Relaxed structures: I4/mcm Mo2B(001) on Fd-3m Ge(100)

1 cell of Mo2B(001) on 2 of Ge(100), with [100] along [001]; the film is strained by +2.2% and +2.2% in the plane and −1.8% along its normal. The learned potential PET-MAD placed the film on the substrate, for up to three pairs of terminations. DFT then relaxed up to 6 Å on each side of the interface, with the rest of the substrate held and the rest of the film rigid, and the same atoms of each slab alone.

The interface (10 B, 32 Ge, 4 H and 20 Mo atoms), relaxed in r2SCAN+rVV10:
66
Lattice="4.0008 4.0008 0 -4.0008 4.0008 0 0 0 48" pbc="T T F"
H -1.188 2.007 7.183
H 1.194 2.016 7.178
H -1.188 6.008 7.183
H 1.194 6.016 7.178
Ge 0.005 2.009 8.122
Ge 0.005 6.01 8.122
Ge 0.003 0.008 9.5
Ge 0.003 4.009 9.5
Ge -1.997 4.005 10.909
Ge 2.004 4.005 10.909
Ge -2 2.005 12.33
Ge 2.001 2.005 12.33
Ge 0 2 13.746
Ge 0 6.001 13.746
Ge 0 0 15.161
Ge 0 4.001 15.161
Ge -2 4.001 16.575
Ge 2 4.001 16.575
Ge -2 2 17.99
Ge 2 2 17.99
Ge 0 2 19.404
Ge 0 6.001 19.404
Ge 0 0 20.819
Ge 0 4.001 20.819
Ge -2 4.001 22.233
Ge 2 4.001 22.233
Ge -2 2 23.648
Ge 2 2 23.648
Ge -0.001 1.988 25.057
Ge 0 6.006 25.057
Ge -0.002 3.997 26.441
Ge -0.001 7.997 26.487
Ge -1.983 3.998 27.858
Ge 1.98 3.986 27.857
Ge -2.003 5.992 29.341
Ge 1.996 5.992 29.302
Mo -0.018 1.416 30.985
Mo -1.415 3.968 30.956
Mo 1.408 4.012 30.956
Mo 0.011 6.564 30.986
B -2.004 5.99 32.088
B 1.997 5.99 32.28
Mo 0.041 2.628 33.238
Mo 2.631 3.946 33.239
Mo -2.639 4.033 33.239
Mo -0.048 5.351 33.238
B 1.997 5.99 34.244
B -2.004 5.989 34.569
Mo -0.061 1.353 35.585
Mo -1.377 3.93 35.583
Mo 1.369 4.048 35.583
Mo 0.053 6.625 35.585
B -2.004 5.99 36.579
B 1.997 5.99 36.935
Mo 0.036 2.631 37.91
Mo 2.637 3.949 37.911
Mo -2.646 4.028 37.911
Mo -0.043 5.348 37.91
B 1.997 5.989 38.964
B -2.003 5.989 39.074
Mo -0.001 1.352 40.204
Mo -1.367 3.993 40.203
Mo 1.362 3.989 40.205
Mo -0.007 6.624 40.203
B 1.996 5.989 40.812
B -2.005 5.989 40.869

The strained slab of I4/mcm Mo2B(001) alone (10 B and 20 Mo atoms), relaxed in r2SCAN+rVV10:
30
Lattice="4.0008 4.0008 0 -4.0008 4.0008 0 0 0 23.04" pbc="T T F"
Mo -0.128 1.382 6.6
Mo -1.399 3.864 6.6
Mo 1.39 4.108 6.601
Mo 0.117 6.598 6.601
B -2.005 5.986 7.356
B 1.995 5.987 7.868
Mo 0.058 2.597 8.81
Mo 2.606 3.925 8.81
Mo -2.615 4.051 8.809
Mo -0.068 5.378 8.809
B 1.995 5.988 9.839
B -2.005 5.988 10.183
Mo -0.063 1.346 11.167
Mo -1.364 3.93 11.166
Mo 1.354 4.045 11.166
Mo 0.053 6.629 11.166
B -2.005 5.988 12.157
B 1.996 5.989 12.513
Mo 0.035 2.629 13.487
Mo 2.636 3.947 13.488
Mo -2.647 4.027 13.488
Mo -0.044 5.346 13.487
B 1.996 5.987 14.541
B -2.004 5.988 14.651
Mo -0.002 1.35 15.781
Mo -1.368 3.991 15.781
Mo 1.361 3.987 15.782
Mo -0.007 6.622 15.781
B -2.006 5.987 16.446
B 1.995 5.988 16.389

The interface (10 B, 32 Ge, 4 H and 20 Mo atoms), relaxed in r2SCAN+rVV10:
66
Lattice="4.0008 4.0008 0 -4.0008 4.0008 0 0 0 48" pbc="T T F"
H 1.194 2.016 6.947
H 1.194 6.016 6.947
H -1.188 2.007 6.952
H -1.188 6.008 6.952
Ge 0.005 2.009 7.891
Ge 0.005 6.01 7.891
Ge 0.003 0.008 9.269
Ge 0.003 4.009 9.269
Ge -1.997 4.005 10.678
Ge 2.004 4.005 10.678
Ge -2 2.005 12.099
Ge 2.001 2.005 12.099
Ge 0 2 13.515
Ge 0 6.001 13.515
Ge 0 0 14.93
Ge 0 4.001 14.93
Ge -2 4.001 16.344
Ge 2 4.001 16.344
Ge -2 2 17.759
Ge 2 2 17.759
Ge 0 2 19.173
Ge 0 6.001 19.173
Ge 0 0 20.588
Ge 0 4.001 20.588
Ge -2 4.001 22.002
Ge 2 4.001 22.002
Ge -2 2 23.417
Ge 2 2 23.417
Ge 0.021 1.988 24.793
Ge -0.021 6.008 24.874
Ge -0.068 3.939 26.229
Ge 0.044 0.051 26.277
Ge 1.957 4.125 27.57
Ge -1.992 3.869 27.786
Ge -1.472 6.072 28.761
Ge 1.602 5.757 29.378
B 1.497 1.617 30.479
Mo -0.479 0.996 31.116
Mo -1.8 3.597 31.109
Mo 0.954 3.644 31.123
Mo -0.386 6.247 31.083
B 1.602 1.628 32.216
B 1.579 5.624 32.434
Mo -0.376 2.241 33.409
Mo 2.203 3.576 33.409
Mo -3.04 3.664 33.403
Mo -0.455 4.969 33.406
B 1.58 5.618 34.399
B 1.587 1.605 34.747
Mo -0.478 0.967 35.734
Mo -1.773 3.545 35.736
Mo 0.947 3.673 35.733
Mo -0.351 6.247 35.733
B 1.586 1.607 36.718
B 1.585 5.607 37.108
Mo -0.37 2.245 38.086
Mo 2.223 3.562 38.087
Mo -3.054 3.651 38.086
Mo -0.458 4.968 38.085
B 1.584 5.606 39.121
B 1.585 1.606 39.289
Mo -0.413 0.991 40.338
Mo -1.808 3.611 40.338
Mo 0.971 3.602 40.339
Mo -0.419 6.216 40.339
B 1.584 1.604 41.047

The strained slab of I4/mcm Mo2B(001) alone (10 B and 20 Mo atoms), relaxed in r2SCAN+rVV10:
30
Lattice="4.0008 4.0008 0 -4.0008 4.0008 0 0 0 24" pbc="T T F"
B 1.596 1.608 6.66
Mo -0.417 0.998 7.399
Mo -1.794 3.595 7.4
Mo 0.986 3.622 7.399
Mo -0.39 6.219 7.399
B 1.596 1.608 8.463
B 1.596 5.609 8.65
Mo -0.355 2.226 9.659
Mo 2.215 3.559 9.658
Mo -3.023 3.657 9.659
Mo -0.453 4.99 9.658
B 1.597 5.609 10.654
B 1.596 1.607 11.027
Mo -0.468 0.967 11.997
Mo -1.763 3.546 11.998
Mo 0.957 3.673 11.995
Mo -0.341 6.247 11.995
B 1.596 1.607 12.981
B 1.595 5.607 13.37
Mo -0.361 2.245 14.348
Mo 2.233 3.562 14.35
Mo -3.045 3.651 14.348
Mo -0.449 4.968 14.348
B 1.594 5.606 15.383
B 1.595 1.607 15.552
Mo -0.403 0.991 16.6
Mo -1.798 3.611 16.6
Mo 0.98 3.602 16.601
Mo -0.409 6.217 16.602
B 1.594 1.605 17.31

The interface (10 B, 32 Ge, 4 H and 20 Mo atoms), relaxed in r2SCAN+rVV10:
66
Lattice="4.0008 4.0008 0 -4.0008 4.0008 0 0 0 48" pbc="T T F"
H -1.188 2.007 7.238
H 1.194 2.016 7.233
H -1.188 6.008 7.238
H 1.194 6.016 7.233
Ge 0.005 2.009 8.177
Ge 0.005 6.01 8.177
Ge 0.003 0.008 9.554
Ge 0.003 4.009 9.554
Ge -1.997 4.005 10.963
Ge 2.004 4.005 10.963
Ge -2 2.005 12.384
Ge 2.001 2.005 12.384
Ge 0 2 13.801
Ge 0 6.001 13.801
Ge 0 0 15.216
Ge 0 4.001 15.216
Ge -2 4.001 16.63
Ge 2 4.001 16.63
Ge -2 2 18.045
Ge 2 2 18.045
Ge 0 2 19.459
Ge 0 6.001 19.459
Ge 0 0 20.874
Ge 0 4.001 20.874
Ge -2 4.001 22.288
Ge 2 4.001 22.288
Ge -2 2 23.703
Ge 2 2 23.703
Ge -0.013 5.996 25.076
Ge 0.011 1.989 25.154
Ge -0.018 4.045 26.523
Ge -0.021 7.938 26.538
Ge -2.016 3.969 27.949
Ge 1.968 4.008 27.96
Ge 1.705 1.985 29.309
Ge -1.469 1.992 29.401
B -0.502 3.938 30.904
B 3.515 3.856 30.951
Mo 0.123 1.891 31.507
Mo -2.525 3.239 31.614
Mo 1.481 4.544 31.584
Mo -1.121 5.891 31.582
B -0.492 3.882 32.731
B 3.508 3.911 32.845
Mo -1.142 1.929 33.907
Mo 1.473 3.264 33.896
Mo -2.451 4.54 33.907
Mo 0.181 5.864 33.927
B 3.508 3.896 34.895
B -0.495 3.891 35.235
Mo 0.143 1.831 36.233
Mo -2.562 3.253 36.231
Mo 1.565 4.532 36.23
Mo -1.138 5.959 36.23
B -0.498 3.893 37.212
B 3.502 3.891 37.6
Mo -1.127 1.952 38.58
Mo 1.442 3.265 38.581
Mo -2.439 4.519 38.58
Mo 0.127 5.831 38.585
B 3.502 3.893 39.536
B -0.504 3.897 40.116
Mo 0.121 1.768 40.794
Mo -2.63 3.261 40.789
Mo 1.632 4.507 40.798
Mo -1.137 6.028 40.797

The strained slab of I4/mcm Mo2B(001) alone (10 B and 20 Mo atoms), relaxed in r2SCAN+rVV10:
30
Lattice="4.0008 4.0008 0 -4.0008 4.0008 0 0 0 23.04" pbc="T T F"
B -0.52 3.88 6.555
B 3.482 3.88 6.596
Mo 0.11 1.877 7.255
Mo -2.522 3.251 7.255
Mo 1.483 4.509 7.254
Mo -1.149 5.882 7.254
B -0.519 3.88 8.388
B 3.481 3.88 8.499
Mo -1.136 1.915 9.561
Mo 1.446 3.263 9.559
Mo -2.484 4.497 9.56
Mo 0.098 5.845 9.559
B 3.482 3.88 10.572
B -0.52 3.879 10.9
Mo 0.122 1.817 11.886
Mo -2.583 3.239 11.885
Mo 1.544 4.518 11.883
Mo -1.159 5.945 11.883
B -0.519 3.879 12.865
B 3.481 3.877 13.253
Mo -1.149 1.938 14.233
Mo 1.421 3.251 14.235
Mo -2.461 4.505 14.233
Mo 0.106 5.817 14.238
B 3.481 3.879 15.19
B -0.526 3.883 15.769
Mo 0.1 1.754 16.447
Mo -2.651 3.247 16.443
Mo 1.611 4.493 16.451
Mo -1.159 6.014 16.45
